Relaxed structures: R-3m Bi2Te3(0001) on R-3m YOF(0001)

3 cells of Bi2Te3(0001) on 4 of YOF(0001), with [1-100] along [1-210]; the film is strained by −0.5% and −0.5% in the plane and +0.6% along its normal. The learned potential PET-MAD placed the film on the substrate, for up to three pairs of terminations. DFT then relaxed up to 6 Å on each side of the interface, with the rest of the substrate held and the rest of the film rigid, and the same atoms of each slab alone.

The strained slab of R-3m Bi2Te3(0001) alone (18 Bi and 27 Te atoms), relaxed in r2SCAN+rVV10:
45
Lattice="7.5721 0 0 -3.786 6.5576 0 0 0 43.2" pbc="T T F"
Te 1.163 0.031 7.237
Te 4.95 2.216 7.237
Te 1.164 4.403 7.237
Bi 3.688 0.031 8.951
Bi -0.098 2.217 8.95
Bi 3.688 4.402 8.95
Te 6.211 0.031 11.005
Te 2.425 2.216 11.005
Te -1.361 4.402 11.005
Bi 1.163 0.031 13.059
Bi 4.949 2.217 13.059
Bi 1.163 4.402 13.059
Te 3.686 0.031 14.788
Te -0.1 2.217 14.788
Te 3.686 4.402 14.788
Te 6.211 0.031 17.819
Te 2.425 2.217 17.819
Te -1.361 4.402 17.819
Bi 1.163 0.031 19.548
Bi 4.948 2.217 19.548
Bi 1.163 4.402 19.548
Te 3.686 0.031 21.599
Te -0.1 2.217 21.599
Te 3.686 4.402 21.599
Bi 6.211 0.031 23.649
Bi 2.425 2.217 23.649
Bi -1.361 4.402 23.649
Te 1.163 0.031 25.379
Te 4.948 2.217 25.379
Te 1.163 4.402 25.379
Te 3.686 0.031 28.409
Te -0.1 2.217 28.409
Te 3.686 4.402 28.409
Bi 6.211 0.031 30.139
Bi 2.425 2.217 30.139
Bi -1.361 4.402 30.139
Te 1.164 0.033 32.184
Te 4.95 2.219 32.184
Te 1.164 4.405 32.184
Bi 3.689 0.033 34.258
Bi -0.097 2.219 34.258
Bi 3.689 4.405 34.258
Te 6.214 0.035 35.977
Te 2.428 2.221 35.977
Te -1.358 4.407 35.977
